Relaxed crystal structures

La3Pt2Si6 (P-4m2), relaxed in r2SCAN:
{"group": "P-4m2", "cell": {"a": 4.324, "c": 11.892}, "sites": [["Pt", "1a", 0, 0, 0], ["Pt", "1b", 0.5, 0.5, 0], ["Si", "2g", 0, 0.5, 0.0995], ["La", "2g", 0, 0.5, 0.7897], ["Si", "2g", 0, 0.5, 0.3043], ["Si", "2e", 0, 0, 0.4011], ["La", "1c", 0.5, 0.5, 0.5]]}

La3PtSi6 (Cmcm), relaxed in r2SCAN:
{"group": "Cmcm", "cell": {"a": 4.38, "b": 44.126, "c": 4.332}, "sites": [["Si", "4c", 0, 0.7504, 0.25], ["Pt", "4c", 0, 0.2759, 0.25], ["La", "4c", 0, 0.1956, 0.25], ["Si", "4c", 0, 0.3311, 0.25], ["Si", "4c", 0, 0.6427, 0.25], ["La", "4c", 0, 0.8835, 0.25], ["Si", "4c", 0, 0.5899, 0.25], ["Si", "4c", 0, 0.0652, 0.25], ["La", "4c", 0, 0.4613, 0.25], ["Si", "4c", 0, 0.0125, 0.25]]}

Na4LaPtSi3 (Pmmn), relaxed in r2SCAN:
{"group": "Pmmn", "origin": 2, "cell": {"a": 4.44, "b": 4.147, "c": 26.036}, "sites": [["Si", "2b", 0.25, 0.75, -0.0015], ["Pt", "2a", 0.25, 0.25, 0.045], ["La", "2a", 0.25, 0.25, 0.9039], ["Si", "2a", 0.25, 0.25, 0.1381], ["Si", "2b", 0.25, 0.75, 0.1875], ["Na", "2b", 0.25, 0.75, 0.7796], ["Na", "2b", 0.25, 0.75, 0.3034], ["Na", "2b", 0.25, 0.75, 0.6141], ["Na", "2b", 0.25, 0.75, 0.4611]]}

K4LaPtSi3 (Pmmn), relaxed in r2SCAN:
{"group": "Pmmn", "origin": 2, "cell": {"a": 4.496, "b": 4.193, "c": 37.372}, "sites": [["Si", "2b", 0.25, 0.75, -0.001], ["Pt", "2a", 0.25, 0.25, 0.0307], ["La", "2a", 0.25, 0.25, 0.9339], ["Si", "2a", 0.25, 0.25, 0.0956], ["Si", "2b", 0.25, 0.75, 0.1293], ["K", "2b", 0.25, 0.75, 0.8341], ["K", "2b", 0.25, 0.75, 0.2522], ["K", "2b", 0.25, 0.75, 0.6504], ["K", "2b", 0.25, 0.75, 0.4497]]}

La5PtSi4 (Cmcm), relaxed in r2SCAN:
{"group": "Cmcm", "cell": {"a": 3.972, "b": 57.338, "c": 4.554}, "sites": [["Pt", "4c", 0, 0.481, 0.25], ["La", "4c", 0, 0.0258, 0.25], ["La", "4c", 0, 0.4276, 0.25], ["La", "4c", 0, 0.871, 0.25], ["La", "4c", 0, 0.672, 0.25], ["La", "4c", 0, 0.2286, 0.25], ["Si", "4c", 0, 0.0881, 0.25], ["Si", "4c", 0, 0.6139, 0.25], ["Si", "4c", 0, 0.8127, 0.25], ["Si", "4c", 0, 0.2867, 0.25]]}

BaLa4PtSi4 (Cmcm), relaxed in r2SCAN:
{"group": "Cmcm", "cell": {"a": 3.987, "b": 58.399, "c": 4.623}, "sites": [["Pt", "4c", 0, 0.4818, 0.25], ["La", "4c", 0, 0.0249, 0.25], ["La", "4c", 0, 0.43, 0.25], ["La", "4c", 0, 0.8748, 0.25], ["La", "4c", 0, 0.6674, 0.25], ["Ba", "4c", 0, 0.2265, 0.25], ["Si", "4c", 0, 0.0851, 0.25], ["Si", "4c", 0, 0.6106, 0.25], ["Si", "4c", 0, 0.8187, 0.25], ["Si", "4c", 0, 0.2941, 0.25]]}

BaLa4PtSi4 (Cmcm), relaxed in r2SCAN:
{"group": "Cmcm", "cell": {"a": 3.983, "b": 59.73, "c": 4.6}, "sites": [["Pt", "4c", 0, 0.4826, 0.25], ["La", "4c", 0, 0.0238, 0.25], ["Ba", "4c", 0, 0.4253, 0.25], ["La", "4c", 0, 0.8659, 0.25], ["La", "4c", 0, 0.6753, 0.25], ["La", "4c", 0, 0.2295, 0.25], ["Si", "4c", 0, 0.0972, 0.25], ["Si", "4c", 0, 0.6209, 0.25], ["Si", "4c", 0, 0.8101, 0.25], ["Si", "4c", 0, 0.2849, 0.25]]}

SrLa4PtSi4 (Cmcm), relaxed in r2SCAN:
{"group": "Cmcm", "cell": {"a": 3.98, "b": 57.628, "c": 4.583}, "sites": [["Pt", "4c", 0, 0.4825, 0.25], ["La", "4c", 0, 0.0256, 0.25], ["Sr", "4c", 0, 0.4275, 0.25], ["La", "4c", 0, 0.8701, 0.25], ["La", "4c", 0, 0.6724, 0.25], ["La", "4c", 0, 0.2288, 0.25], ["Si", "4c", 0, 0.0905, 0.25], ["Si", "4c", 0, 0.6157, 0.25], ["Si", "4c", 0, 0.8123, 0.25], ["Si", "4c", 0, 0.2863, 0.25]]}
